Relaxed point defects in Y3Al5O12 (Ia-3d)

Each is one defect in a periodic cell, named by the atoms that it adds and removes. Nearby atoms may have rearranged, and its site needn't be the most stable one. Unless it was free, the lattice is the bulk crystal's, which may come from another functional.

One Y vacancy (Al20O48Y11, charge -3), loosely relaxed in r2SCAN:
79
Lattice="6.0053 6.0053 -6.0053 6.0053 6.0053 6.0053 6.0053 -6.0053 -6.0053" pbc="T T T"
O 11.542 0.668 -10.315
Al 10.613 -0.002 -9.012
O 13.237 2.586 -8.63
O 9.396 1.209 -8.43
Al 12.018 3.025 -7.502
O 8.412 3.333 -7.234
O 7.806 -0.368 -6.63
O 6.619 -4.213 -6.411
O 11.394 1.807 -6.379
O 12.61 4.227 -6.341
Al 9.022 -1.507 -6.024
Y 9.024 1.488 -6.011
Al 9.003 4.496 -6.034
Y 15.032 4.516 -6.008
Al 6.027 6.006 -5.972
O 6.606 1.776 -5.678
O 7.783 5.621 -5.593
O 10.216 -0.372 -5.384
O 13.812 6.371 -5.389
O 8.397 -2.604 -4.802
O 14.417 2.671 -4.784
O 9.627 3.37 -4.817
Y 6.033 -3.106 -4.474
Al 6.012 2.978 -4.518
Y 11.996 3.001 -4.497
O 6.384 -0.572 -4.22
O 12.348 0.627 -4.197
O 11.624 5.422 -4.217
O 9.479 7.307 -3.678
O 8.673 1.191 -3.633
O 15.4 4.794 -3.588
O 4.775 2.393 -3.389
O 7.231 3.417 -3.39
O 13.213 8.387 -3.374
Y 4.501 0 -3.008
Al 7.526 -0.002 -3.008
Y 10.512 0 -3.006
Al 3.008 3.003 -2.992
Al 8.988 3.038 -3.005
Al 10.408 6.004 -3.007
Y 13.512 6.005 -3.006
Al 8.99 8.97 -3.008
O 4.775 -2.396 -2.625
O 10.804 2.377 -2.636
O 13.214 3.622 -2.641
O 8.673 -1.194 -2.382
O 2.626 1.213 -2.434
O 9.479 4.701 -2.336
O 6.384 0.568 -1.794
O 11.624 6.586 -1.797
O 5.536 5.333 -1.702
Al 11.999 3.016 -1.501
Y 6.032 3.102 -1.543
Y 11.995 9.007 -1.517
O 8.396 2.601 -1.212
O 3.573 3.326 -1.208
O 9.626 8.639 -1.197
O 4.238 -0.384 -0.614
O 10.216 0.37 -0.631
O 7.783 6.387 -0.42
O 11.443 4.206 -0.33
Y 8.985 4.544 -0.104
Al 6.003 0.014 -0.002
Al 9.023 1.505 0.011
Al 6.026 6.005 -0.041
Al 12.008 5.99 -0.007
Al 9.004 7.514 0.02
Y 2.977 1.458 0.096
O 5.436 1.798 0.32
O 6.619 4.211 0.396
O 11.393 10.201 0.364
O 10.242 6.388 0.605
O 9.578 2.676 1.2
Al 5.993 2.987 1.492
O 8.63 4.79 2.427
O 4.798 3.627 2.627
Al 9.012 2.999 2.985
Al 7.491 6.004 2.999
O 6.342 5.376 4.19

One Y vacancy (Al20O48Y11, charge -2, atomic moments summing to 0.9 μB), loosely relaxed in r2SCAN:
79
Lattice="6.0053 6.0053 -6.0053 6.0053 6.0053 6.0053 6.0053 -6.0053 -6.0053" pbc="T T T"
O 11.553 0.667 -10.304
Al 10.594 -0.001 -9.012
O 13.242 2.572 -8.632
O 9.398 1.207 -8.425
Al 12.012 3.018 -7.503
O 8.412 3.339 -7.231
O 7.803 -0.368 -6.626
O 6.613 -4.211 -6.406
O 11.396 1.799 -6.38
O 12.609 4.223 -6.349
Al 9.018 -1.507 -6.023
Y 9.019 1.49 -6.012
Al 9.008 4.495 -6.028
Y 15.027 4.512 -6.007
Al 6.022 6.004 -5.985
O 6.604 1.78 -5.67
O 7.778 5.625 -5.586
O 10.223 -0.374 -5.396
O 13.809 6.371 -5.393
O 8.401 -2.613 -4.803
O 14.418 2.664 -4.787
O 9.624 3.372 -4.809
Y 6.035 -3.073 -4.482
Al 6.007 2.985 -4.516
Y 12.002 3.004 -4.501
O 6.383 -0.582 -4.221
O 12.35 0.627 -4.196
O 11.627 5.417 -4.217
O 9.469 7.295 -3.672
O 8.669 1.191 -3.631
O 15.403 4.796 -3.594
O 4.779 2.394 -3.385
O 7.238 3.431 -3.387
O 13.217 8.388 -3.373
Y 4.503 -0.001 -3.008
Al 7.52 -0.001 -3.007
Y 10.512 -0.001 -3.007
Al 3.009 3.005 -2.999
Al 8.988 3.023 -3.01
Al 10.437 6.004 -3.007
Y 13.517 6.004 -3.006
Al 8.987 8.985 -3.003
O 4.779 -2.397 -2.629
O 10.794 2.397 -2.633
O 13.217 3.619 -2.64
O 8.668 -1.193 -2.382
O 2.627 1.214 -2.425
O 9.47 4.713 -2.342
O 6.383 0.58 -1.793
O 11.627 6.591 -1.797
O 5.547 5.335 -1.714
Al 12.003 3.019 -1.5
Y 6.035 3.072 -1.536
Y 12.002 9.004 -1.511
O 8.401 2.611 -1.21
O 3.583 3.341 -1.216
O 9.624 8.636 -1.206
O 4.233 -0.381 -0.613
O 10.223 0.372 -0.617
O 7.778 6.384 -0.428
O 11.428 4.214 -0.343
Y 8.978 4.536 -0.063
Al 6.002 0.007 -0.003
Al 9.019 1.505 0.01
Al 6.024 6.004 -0.029
Al 12.008 5.996 -0.006
Al 9.009 7.513 0.015
Y 2.971 1.469 0.054
O 5.423 1.79 0.334
O 6.614 4.208 0.392
O 11.395 10.208 0.366
O 10.239 6.384 0.605
O 9.589 2.663 1.208
Al 5.998 2.984 1.492
O 8.632 4.789 2.417
O 4.789 3.605 2.625
Al 9.014 2.998 2.991
Al 7.495 6.004 2.998
O 6.344 5.375 4.188

One Al vacancy (Al19O48Y12, charge -3), loosely relaxed in r2SCAN:
79
Lattice="6.0053 6.0053 -6.0053 6.0053 6.0053 6.0053 6.0053 -6.0053 -6.0053" pbc="T T T"
O 11.648 0.588 -10.231
Al 8.999 -2.998 -8.995
Al 10.51 -0.001 -9.009
O 13.194 2.425 -8.64
O 9.373 1.224 -8.422
Al 11.992 2.988 -7.516
O 8.412 3.362 -7.222
O 7.824 -0.371 -6.582
O 12.67 4.201 -6.471
O 6.603 -4.219 -6.367
O 11.383 1.807 -6.36
Al 9.027 -1.492 -6.019
Al 6.03 0.034 -6.014
Al 12.02 0.013 -6.01
Y 8.987 1.497 -6.021
Al 9.016 4.494 -6.001
Y 14.998 4.505 -5.995
Al 6.015 5.991 -6.001
Al 12.036 5.972 -5.999
O 6.664 1.803 -5.539
O 10.238 -0.361 -5.406
O 7.785 5.604 -5.436
O 13.83 6.374 -5.427
O 8.349 -2.537 -4.806
O 14.416 2.643 -4.791
O 9.584 3.353 -4.783
Y 6.022 -3.015 -4.508
Al 5.987 3.016 -4.494
Y 11.974 3.103 -4.494
O 11.817 5.242 -4.346
O 6.36 -0.594 -4.206
O 12.377 0.582 -4.217
O 9.203 7.346 -3.767
O 8.654 1.202 -3.599
O 15.376 4.783 -3.591
O 4.777 2.403 -3.363
O 7.19 3.579 -3.372
O 13.234 8.438 -3.405
Al 8.984 -3.011 -3.037
Y 4.491 0 -3.005
Al 7.507 0 -3.004
Y 10.52 -0.002 -3.002
Al 8.984 3.009 -2.97
Y 7.712 6.004 -3.003
Y 13.306 6.009 -2.998
O 4.778 -2.404 -2.643
O 10.789 2.385 -2.612
O 13.234 3.574 -2.603
O 8.652 -1.204 -2.409
O 2.636 1.215 -2.421
O 9.204 4.662 -2.241
O 6.36 0.593 -1.801
O 5.642 5.418 -1.78
O 11.814 6.766 -1.662
Y 6.023 3.015 -1.503
Al 12.004 3.007 -1.492
Y 11.974 8.903 -1.511
O 8.35 2.536 -1.2
O 3.629 3.358 -1.196
O 9.582 8.656 -1.225
O 4.226 -0.393 -0.618
O 10.238 0.36 -0.6
O 7.785 6.406 -0.571
O 11.435 4.227 -0.354
Y 9.048 4.514 -0.101
Al 9.027 1.491 0.014
Al 9.016 7.516 -0.006
Y 3.041 1.491 0.101
O 5.43 1.778 0.351
O 6.603 4.218 0.359
O 11.385 10.203 0.355
O 10.23 6.397 0.617
O 9.635 2.647 1.195
Al 5.998 2.997 1.491
O 8.642 4.791 2.421
O 4.783 3.619 2.61
Al 8.999 2.998 2.988
Al 7.507 6.005 3.002
O 6.372 5.422 4.216

One interstitial O atom (Al20O49Y12, charge -2), loosely relaxed in r2SCAN:
81
Lattice="6.0053 6.0053 -6.0053 6.0053 6.0053 6.0053 6.0053 -6.0053 -6.0053" pbc="T T T"
O 11.607 0.249 -10.425
Al 9.025 -2.971 -9.015
Al 10.551 0.132 -8.961
Al 9 3.011 -8.982
O 11.591 1.518 -8.621
O 13.434 2.722 -8.603
O 9.185 1.2 -8.333
Al 11.957 2.878 -7.554
O 8.383 3.391 -7.209
O 7.772 -0.401 -6.598
O 6.614 -4.226 -6.371
O 12.578 4.184 -6.388
O 11.331 1.808 -6.194
Al 9.013 -1.504 -6.029
Al 6.003 -0.037 -5.989
Al 11.979 0 -6
Y 8.988 1.503 -5.993
Al 9.028 4.517 -6.017
Y 15.038 4.509 -6.03
O 6.608 1.758 -5.636
O 7.818 5.644 -5.461
O 10.206 -0.38 -5.383
O 13.802 6.355 -5.425
O 8.452 -2.629 -4.817
O 14.427 2.661 -4.8
O 9.595 3.41 -4.776
Al 6.002 3.013 -4.533
Y 12.004 3.041 -4.505
Y 5.991 -3.101 -4.386
O 6.389 -0.601 -4.212
O 12.395 0.609 -4.214
O 11.616 5.41 -4.222
O 8.633 1.25 -3.612
O 15.386 4.831 -3.571
O 9.378 7.238 -3.624
O 4.792 2.418 -3.393
O 7.209 3.602 -3.393
O 13.218 8.407 -3.397
Y 4.512 -0.012 -3.003
Al 7.528 0 -3.007
Y 10.528 0.071 -3.009
Al 8.982 3.049 -3.006
Al 10.467 6.002 -3.006
Y 13.507 5.971 -3.002
Y 7.374 6.144 -2.989
O 4.724 -2.218 -2.583
O 10.788 2.441 -2.623
O 13.221 3.602 -2.613
O 8.747 -1.12 -2.396
O 2.641 1.218 -2.422
O 9.328 4.819 -2.37
O 6.389 0.595 -1.798
O 11.625 6.574 -1.788
O 5.58 5.242 -1.72
Y 5.999 3.03 -1.52
Al 12.006 3.01 -1.464
Y 12.012 8.944 -1.529
O 8.407 2.641 -1.201
O 3.594 3.35 -1.226
O 9.677 8.63 -1.22
O 10.223 0.384 -0.674
O 4.226 -0.338 -0.598
O 7.756 6.425 -0.605
O 11.372 4.2 -0.33
Al 6.009 -0.021 -0.025
Y 2.997 1.505 0.004
Al 9.021 1.489 -0.004
Y 8.995 4.511 0.009
Al 9.008 7.526 -0.016
O 11.398 10.126 0.244
O 5.421 1.796 0.352
O 6.637 4.227 0.383
O 10.208 6.377 0.597
O 9.611 2.591 1.248
Al 6.02 3.007 1.482
O 8.618 4.79 2.366
O 4.824 3.624 2.615
Al 3.085 3.076 2.972
Al 7.52 6.009 2.983
O 6.386 5.396 4.18
Al 6.032 5.937 5.924

One interstitial O atom (Al20O49Y12, charge -1, atomic moments summing to 0.9 μB), loosely relaxed in r2SCAN:
81
Lattice="6.0053 6.0053 -6.0053 6.0053 6.0053 6.0053 6.0053 -6.0053 -6.0053" pbc="T T T"
O 11.658 0.269 -10.353
Al 10.529 0.059 -8.966
O 11.491 1.535 -8.617
O 13.37 2.668 -8.648
O 9.23 1.197 -8.336
Al 11.971 2.937 -7.551
O 8.394 3.388 -7.21
O 7.772 -0.389 -6.604
O 12.592 4.197 -6.385
O 6.602 -4.218 -6.345
O 11.346 1.808 -6.26
Al 9.012 -1.501 -6.033
Al 11.984 -0.009 -6.002
Y 8.976 1.505 -5.982
Al 9.037 4.515 -6.016
Y 15.029 4.507 -6.027
O 6.604 1.772 -5.635
O 7.82 5.638 -5.45
O 10.208 -0.373 -5.394
O 13.805 6.366 -5.415
O 8.445 -2.623 -4.815
O 14.418 2.649 -4.802
O 9.606 3.396 -4.78
Al 6.002 3.015 -4.521
Y 12.008 3.029 -4.513
Y 6.003 -2.977 -4.446
O 6.381 -0.599 -4.217
O 12.385 0.613 -4.225
O 11.626 5.409 -4.218
O 8.634 1.238 -3.607
O 15.376 4.813 -3.585
O 9.361 7.228 -3.614
O 4.792 2.416 -3.385
O 7.219 3.61 -3.384
O 13.226 8.407 -3.384
Al 2.995 -2.981 -2.981
Y 4.498 0.014 -3.001
Al 7.52 0 -3.002
Y 10.522 0.043 -3.006
Al 8.999 3.025 -3.003
Al 15.019 3.022 -3.01
Y 7.452 6.01 -2.996
Al 10.481 6.008 -3.007
Y 13.508 5.981 -3.004
O 4.734 -2.21 -2.585
O 10.793 2.419 -2.626
O 13.215 3.601 -2.621
O 8.717 -1.147 -2.397
O 2.627 1.221 -2.415
O 9.351 4.803 -2.384
O 6.384 0.601 -1.795
O 11.629 6.594 -1.791
O 5.593 5.249 -1.733
Y 6.002 3.01 -1.506
Al 12.006 3.003 -1.475
Y 12.013 8.972 -1.519
O 8.417 2.639 -1.199
O 3.594 3.351 -1.227
O 9.652 8.636 -1.226
O 4.229 -0.334 -0.596
O 10.233 0.378 -0.639
O 7.758 6.41 -0.631
O 11.382 4.214 -0.35
Al 6.01 -0.013 -0.016
Y 2.996 1.505 0.007
Al 9.028 1.495 0.007
Y 8.99 4.51 0.014
Al 12.004 5.992 0.004
Al 9.001 7.521 -0.024
O 11.402 10.158 0.281
O 5.416 1.795 0.366
O 6.636 4.223 0.384
O 10.205 6.378 0.589
O 9.634 2.607 1.248
Al 6.023 3.007 1.492
O 8.619 4.797 2.364
O 4.814 3.614 2.619
Al 3.066 3.055 2.974
Al 7.511 6.013 2.978
O 6.385 5.405 4.187
Al 6.036 5.957 5.936

One interstitial Y atom (Al20O48Y13, charge +3), loosely relaxed in r2SCAN:
81
Lattice="6.0053 6.0053 -6.0053 6.0053 6.0053 6.0053 6.0053 -6.0053 -6.0053" pbc="T T T"
O 11.52 0.129 -10.127
Y 10.882 1.667 -8.843
O 13.216 2.316 -8.781
Al 10.35 -0.949 -8.645
O 9.372 0.5 -8.06
Al 12.391 3.302 -7.507
O 8.627 3.299 -7.389
O 11.542 1.93 -6.617
O 7.669 -0.488 -6.449
O 6.571 -4.176 -6.209
O 12.758 4.349 -6.229
Al 9.1 -1.416 -6.066
Al 9.085 4.467 -6.084
Y 15.03 4.532 -5.983
Al 5.979 5.957 -5.977
Y 8.919 1.47 -5.936
O 6.664 1.857 -5.705
O 7.818 5.57 -5.473
O 10.277 -0.279 -5.427
O 13.78 6.474 -5.311
O 8.621 -2.623 -4.878
O 14.315 2.514 -4.818
O 9.624 3.336 -4.839
Y 6.455 -2.455 -4.63
Al 6.038 3.018 -4.525
Y 11.966 3.002 -4.53
O 6.379 -0.316 -4.232
O 12.337 0.669 -4.246
O 11.608 5.403 -4.222
O 15.164 4.605 -3.795
O 8.675 1.229 -3.578
O 9.381 7.201 -3.637
O 4.812 2.496 -3.36
O 7.28 3.55 -3.381
O 13.095 8.424 -3.36
Al 14.877 2.918 -3.105
Y 7.558 5.872 -3.093
Y 10.498 -0.004 -3.01
Y 4.537 0.107 -2.991
Al 7.513 0.098 -2.957
Al 9.065 2.989 -3.001
Y 13.455 5.911 -3.007
Al 10.501 6.002 -3.009
Al 9.054 8.961 -3.037
O 5.185 -2.125 -2.696
O 10.79 2.357 -2.633
O 13.158 3.547 -2.601
O 8.477 -1.287 -2.463
O 9.409 4.758 -2.415
O 2.629 1.276 -2.325
O 11.619 6.634 -1.799
O 6.407 0.663 -1.729
O 5.803 5.344 -1.729
Y 6.187 2.936 -1.454
Al 11.942 2.955 -1.458
Y 11.876 8.984 -1.505
O 3.719 3.687 -1.441
O 9.55 8.652 -1.25
O 8.491 2.653 -1.134
O 4.259 -0.359 -0.632
O 10.213 0.386 -0.574
O 7.836 6.338 -0.643
O 11.322 4.239 -0.374
Y 2.989 1.447 -0.007
Y 9.055 4.56 -0.046
Al 6.088 6.009 0.004
Al 11.969 6.124 -0.034
Al 8.992 7.502 -0.037
Al 6.017 0.063 0.057
Al 9.036 1.517 0.106
O 11.384 10.162 0.299
O 5.315 1.827 0.352
O 6.651 4.205 0.429
O 10.246 6.446 0.588
O 9.563 2.582 1.502
Al 5.896 3.031 1.487
O 8.609 4.991 2.326
O 4.746 3.66 2.651
Al 8.56 3.343 2.841
Al 7.457 6.151 3.001
O 6.382 5.439 4.203

One interstitial Y atom (Al20O48Y13, charge +2, atomic moments summing to 0.7 μB), loosely relaxed in r2SCAN:
81
Lattice="6.0053 6.0053 -6.0053 6.0053 6.0053 6.0053 6.0053 -6.0053 -6.0053" pbc="T T T"
O 11.509 0.115 -10.151
Y 10.854 1.611 -8.8
O 13.215 2.361 -8.767
Al 10.354 -1.022 -8.627
O 9.403 0.363 -7.971
Al 12.354 3.294 -7.499
O 8.386 3.399 -7.249
O 11.532 1.92 -6.589
O 7.658 -0.444 -6.451
O 6.56 -4.166 -6.241
O 12.757 4.349 -6.236
Al 9.067 -1.395 -6.062
Al 9.039 4.512 -6.029
Y 15.046 4.53 -5.997
Y 8.893 1.492 -5.937
O 6.624 1.835 -5.676
O 10.274 -0.284 -5.41
O 7.806 5.644 -5.434
O 13.813 6.49 -5.337
O 8.556 -2.594 -4.866
O 14.314 2.511 -4.833
O 9.637 3.358 -4.828
Y 6.328 -2.53 -4.625
Al 6.025 3.028 -4.53
Y 11.972 3.003 -4.527
O 6.363 -0.376 -4.229
O 12.361 0.647 -4.247
O 11.627 5.418 -4.218
O 15.163 4.593 -3.797
O 8.66 1.235 -3.599
O 9.38 7.222 -3.645
O 7.277 3.566 -3.404
O 13.169 8.416 -3.38
O 4.805 2.526 -3.348
Al 14.859 2.903 -3.115
Y 7.534 5.907 -3.084
Y 10.504 -0.001 -3.017
Y 4.527 0.091 -2.98
Al 7.514 0.079 -2.98
Al 9.058 3.005 -3.016
Al 10.505 6.022 -3.014
Y 13.485 5.961 -3.013
O 5.13 -2.122 -2.649
O 10.785 2.366 -2.644
O 13.161 3.546 -2.617
O 8.53 -1.254 -2.452
O 9.403 4.779 -2.428
O 2.625 1.256 -2.345
O 11.627 6.663 -1.812
O 6.405 0.645 -1.744
O 5.812 5.278 -1.72
Y 6.207 2.924 -1.453
Al 11.946 2.972 -1.479
Y 11.956 9.016 -1.511
O 3.687 3.636 -1.405
O 9.553 8.655 -1.255
O 8.477 2.651 -1.185
O 4.243 -0.346 -0.607
O 10.22 0.373 -0.617
O 7.826 6.339 -0.649
O 11.344 4.278 -0.425
Al 8.992 7.5 -0.055
Y 2.991 1.497 -0.01
Y 9.057 4.539 -0.031
Al 6.085 5.99 0.01
Al 11.959 6.112 -0.04
Al 11.978 11.976 0.025
Al 6.025 0.065 0.058
Al 9.074 1.531 0.054
O 11.387 10.165 0.287
O 5.344 1.827 0.357
O 6.672 4.201 0.424
O 10.23 6.435 0.593
O 9.712 2.654 1.301
Al 5.951 3.023 1.496
O 8.636 4.924 2.366
O 4.774 3.647 2.639
Al 8.72 3.251 2.933
Al 3.049 2.981 2.963
Al 7.472 6.095 2.998
O 6.372 5.455 4.206

One interstitial Al atom (Al21O48Y12, charge +3), loosely relaxed in r2SCAN:
81
Lattice="6.0053 6.0053 -6.0053 6.0053 6.0053 6.0053 6.0053 -6.0053 -6.0053" pbc="T T T"
O 11.728 0.787 -10.283
Al 10.414 1.512 -9.505
O 10.739 3.142 -8.751
O 13.287 2.442 -8.654
Al 10.169 -0.856 -8.26
O 9.454 0.8 -8.253
Al 12.061 2.94 -7.511
O 9.626 -2.307 -7.321
O 8.418 3.379 -7.231
O 7.747 -0.369 -6.53
O 6.691 -4.136 -6.417
O 11.441 1.746 -6.393
O 12.565 4.227 -6.442
Al 6.039 -5.952 -6.036
Al 9.025 4.534 -6.02
Y 15.032 4.504 -6.027
Al 8.992 -1.422 -5.903
Y 8.982 1.516 -5.935
O 6.593 1.819 -5.625
O 10.262 -0.339 -5.421
O 7.832 5.69 -5.42
O 13.755 6.358 -5.435
O 8.513 -2.64 -4.79
O 14.358 2.61 -4.849
O 9.624 3.393 -4.821
Y 6.336 -2.804 -4.619
Y 11.968 3.007 -4.546
Al 6.017 3.064 -4.502
O 11.588 5.42 -4.27
O 6.372 -0.592 -4.183
O 12.4 0.636 -4.219
O 15.322 4.723 -3.704
O 8.655 1.224 -3.62
O 9.382 7.238 -3.62
O 7.267 3.612 -3.395
O 4.792 2.489 -3.337
O 13.216 8.437 -3.332
Y 4.543 0.226 -3.07
Al 14.904 2.978 -3.125
Y 13.421 5.989 -3.087
Al 7.538 0.016 -2.99
Y 10.541 0.027 -2.998
Al 9.041 3.028 -3.036
Y 7.504 6.005 -3.033
Al 10.485 6.016 -3.02
Al 9.071 9.003 -2.972
O 10.792 2.407 -2.658
O 13.185 3.651 -2.683
O 8.667 -1.199 -2.406
O 2.646 1.319 -2.377
O 9.382 4.796 -2.401
O 6.401 0.648 -1.802
O 11.643 6.612 -1.818
O 5.782 5.294 -1.748
Y 6.192 2.956 -1.474
Al 11.985 3.037 -1.535
Y 11.961 9.029 -1.464
O 8.449 2.66 -1.222
O 9.653 8.655 -1.214
O 4.216 -0.373 -0.724
O 10.241 0.403 -0.601
O 7.838 6.361 -0.623
O 11.369 4.232 -0.366
Al 8.95 1.458 -0.073
Y 9.052 4.545 -0.051
Al 5.977 -0.017 -0.045
Y 3.046 1.503 -0.025
Al 6.083 6.006 0.037
Al 11.993 6.06 -0.027
Al 9.019 7.517 -0.036
O 5.371 1.815 0.338
O 6.693 4.203 0.42
O 11.434 10.291 0.377
O 10.247 6.42 0.6
O 9.472 2.454 1.329
Al 5.983 3.01 1.504
O 8.704 4.944 2.386
O 4.807 3.633 2.647
Al 8.757 3.319 3.021
Al 7.514 6.117 3.018
O 6.422 5.443 4.218

O in place of one Y atom (Al20O49Y11, charge +1, atomic moments summing to 1.7 μB), loosely relaxed in r2SCAN:
80
Lattice="6.0053 6.0053 -6.0053 6.0053 6.0053 6.0053 6.0053 -6.0053 -6.0053" pbc="T T T"
O 11.521 0.71 -10.375
Al 10.495 -0.006 -9.113
Al 9.024 2.995 -9.005
Al 14.977 3.013 -8.978
O 13.24 2.526 -8.65
O 9.429 1.18 -8.401
Al 12.014 2.982 -7.506
O 8.427 3.336 -7.226
O 7.804 -0.354 -6.59
O 6.615 -4.2 -6.4
O 11.427 1.747 -6.379
O 12.596 4.203 -6.355
Al 9.025 -1.503 -6.015
Al 6.002 0.016 -5.994
Y 9.021 1.497 -6.011
Al 8.998 4.495 -6.008
Y 14.985 4.499 -6.016
Al 11.986 5.968 -5.968
O 6.613 1.821 -5.611
O 7.75 5.624 -5.565
O 10.275 -0.373 -5.466
O 13.785 6.379 -5.403
O 8.427 -2.62 -4.795
O 14.417 2.648 -4.772
O 9.588 3.371 -4.772
Y 6.081 -2.949 -4.493
Al 5.891 3.005 -4.55
Y 12.031 3.016 -4.492
O 6.383 -0.58 -4.207
O 11.634 5.394 -4.186
O 12.355 0.641 -4.136
O 8.596 1.279 -3.581
O 15.375 4.781 -3.628
O 9.465 7.27 -3.633
O 7.159 3.706 -3.364
O 13.236 8.399 -3.366
O 4.805 2.388 -3.339
Y 4.488 -0.039 -3.003
Al 7.497 0.019 -2.986
Y 10.494 0.006 -2.986
Al 2.997 2.995 -2.994
Al 9.103 3.013 -2.97
Al 10.487 5.986 -2.968
Y 13.507 6.004 -2.986
O 6.95 5.106 -2.946
O 4.788 -2.406 -2.634
O 10.813 2.388 -2.616
O 13.233 3.623 -2.624
O 8.648 -1.174 -2.386
O 2.64 1.207 -2.392
O 9.488 4.724 -2.33
O 5.755 5.157 -2.095
O 6.358 0.586 -1.758
O 11.643 6.623 -1.78
Al 12.016 3.034 -1.491
Y 12.008 8.997 -1.501
Y 5.977 2.841 -1.415
O 8.373 2.632 -1.229
O 3.635 3.38 -1.224
O 9.607 8.642 -1.204
O 4.216 -0.378 -0.59
O 10.224 0.38 -0.606
O 11.421 4.24 -0.354
O 7.774 6.358 -0.41
Y 2.926 1.469 0.011
Al 8.992 1.502 -0.009
Y 8.989 4.541 -0.033
Al 9 7.51 0.013
Al 6.091 6.047 0.156
O 5.374 1.755 0.428
O 6.558 4.201 0.358
O 11.366 10.254 0.369
O 10.242 6.397 0.615
O 9.63 2.597 1.222
Al 5.997 2.994 1.527
O 8.626 4.774 2.395
O 4.768 3.587 2.643
Al 7.514 5.995 3.024
O 6.335 5.361 4.175
Al 6.038 6.001 5.924

O in place of one Y atom (Al20O49Y11, charge -1), loosely relaxed in r2SCAN:
80
Lattice="6.0053 6.0053 -6.0053 6.0053 6.0053 6.0053 6.0053 -6.0053 -6.0053" pbc="T T T"
O 11.538 0.711 -10.374
Al 10.53 0.036 -9.186
O 13.234 2.58 -8.635
O 9.416 1.185 -8.432
Al 12.01 3.004 -7.511
O 8.417 3.323 -7.232
O 7.801 -0.346 -6.601
O 6.644 -4.203 -6.415
O 11.424 1.759 -6.385
O 12.595 4.209 -6.344
Al 6.027 -5.981 -6.008
Al 9.015 -1.506 -6.027
Al 5.994 -0.001 -5.995
Y 9.029 1.499 -6.025
Al 9.004 4.487 -6.026
Y 14.992 4.51 -6.036
Al 11.993 5.975 -5.97
O 6.608 1.83 -5.612
O 7.767 5.597 -5.584
O 10.267 -0.368 -5.493
O 13.797 6.372 -5.392
O 8.4 -2.592 -4.802
O 14.419 2.658 -4.777
O 9.605 3.361 -4.787
Y 6.042 -3.071 -4.479
Al 5.894 3.018 -4.544
Y 12.031 3.014 -4.488
O 6.369 -0.562 -4.209
O 11.627 5.397 -4.193
O 12.353 0.632 -4.146
O 9.477 7.307 -3.668
O 8.613 1.265 -3.605
O 15.379 4.785 -3.617
O 7.182 3.659 -3.375
O 13.209 8.393 -3.364
O 4.806 2.391 -3.342
Y 4.479 -0.044 -3.004
Al 7.505 0.008 -3
Y 10.5 -0.001 -2.961
Al 3.003 3.002 -2.981
Al 9.131 3.015 -2.966
Al 10.42 6.02 -2.995
Y 13.486 6.003 -2.989
Al 8.984 8.968 -3.007
O 4.763 -2.406 -2.629
O 10.839 2.365 -2.623
O 13.233 3.631 -2.624
O 7.061 4.993 -2.614
O 8.655 -1.177 -2.391
O 2.644 1.22 -2.41
O 9.515 4.688 -2.337
O 5.692 5.164 -2.037
O 6.368 0.579 -1.77
O 11.628 6.612 -1.776
Al 12.022 3.032 -1.485
Y 11.992 9.009 -1.514
Y 6.005 2.861 -1.433
O 8.376 2.604 -1.246
O 3.628 3.357 -1.21
O 9.615 8.64 -1.202
O 10.198 0.382 -0.652
O 4.234 -0.389 -0.596
O 7.761 6.379 -0.421
O 11.438 4.22 -0.329
Y 8.989 4.541 -0.102
Al 9.003 1.507 0
Al 8.997 7.512 0.012
Y 2.952 1.447 0.121
Al 6.077 6.037 0.138
O 5.428 1.763 0.385
O 6.562 4.205 0.351
O 11.344 10.241 0.362
O 10.232 6.392 0.61
O 9.549 2.679 1.191
Al 5.982 3.001 1.518
O 8.606 4.792 2.424
O 4.792 3.657 2.636
Al 8.999 3.006 2.98
Al 7.502 6.012 3.046
O 6.335 5.38 4.206

O in place of one Y atom (Al20O49Y11, charge -3), loosely relaxed in r2SCAN:
80
Lattice="6.0053 6.0053 -6.0053 6.0053 6.0053 6.0053 6.0053 -6.0053 -6.0053" pbc="T T T"
O 11.503 0.729 -10.35
Al 10.621 0.003 -9.046
O 13.233 2.593 -8.624
O 9.383 1.234 -8.474
O 11.319 -0.513 -7.556
Al 12.013 3.034 -7.497
O 8.419 3.336 -7.218
O 7.832 -0.354 -6.621
O 6.643 -4.203 -6.407
O 11.399 1.847 -6.335
O 12.625 4.241 -6.346
Al 9.053 -1.497 -6.015
Al 12.028 0.028 -5.977
Y 9.052 1.491 -6.016
Al 9.017 4.496 -6.017
Y 15.028 4.525 -6.014
Al 6.028 6.025 -5.974
Al 12.01 6.016 -5.989
O 6.57 1.786 -5.68
O 7.783 5.614 -5.583
O 13.819 6.389 -5.389
O 10.209 -0.364 -5.296
O 8.404 -2.597 -4.798
O 14.425 2.673 -4.782
O 9.683 3.377 -4.811
Y 6.033 -3.081 -4.469
Al 5.949 3.003 -4.533
Y 12.025 3.027 -4.488
O 6.385 -0.554 -4.213
O 12.364 0.633 -4.181
O 11.641 5.42 -4.21
O 9.473 7.305 -3.661
O 8.695 1.199 -3.619
O 7.364 3.284 -3.563
O 15.413 4.79 -3.598
O 4.777 2.359 -3.388
O 13.211 8.406 -3.368
Y 4.495 -0.009 -3.011
Al 7.53 0.014 -3.004
Y 10.519 -0.014 -2.992
Al 3.018 3.008 -2.985
Al 9.105 3.015 -2.991
Al 10.422 6.009 -3.006
Y 13.53 6.018 -2.998
Al 8.986 8.971 -3.002
O 6.515 4.584 -2.855
O 4.775 -2.384 -2.625
O 10.846 2.374 -2.621
O 13.241 3.637 -2.628
O 8.665 -1.184 -2.373
O 2.632 1.22 -2.423
O 9.509 4.689 -2.344
O 6.387 0.593 -1.784
O 11.634 6.59 -1.798
Y 6.02 2.997 -1.515
Al 12.035 3.031 -1.489
Y 12.005 9.006 -1.513
O 8.406 2.603 -1.237
O 3.59 3.317 -1.196
O 9.622 8.639 -1.196
O 4.242 -0.378 -0.607
O 10.215 0.385 -0.64
O 7.763 6.403 -0.419
O 11.463 4.218 -0.329
Y 8.958 4.556 -0.129
Al 9.032 1.522 0.011
Al 12.01 6.003 -0.006
Al 9.001 7.515 0.02
Y 2.975 1.46 0.114
O 5.425 1.779 0.371
O 6.607 4.206 0.385
O 11.375 10.226 0.351
O 10.23 6.374 0.596
O 9.564 2.717 1.183
Al 5.989 2.997 1.504
O 8.625 4.798 2.437
O 4.797 3.628 2.643
Al 9.009 3.009 2.98
Al 7.499 6.013 3.019
O 6.352 5.382 4.202
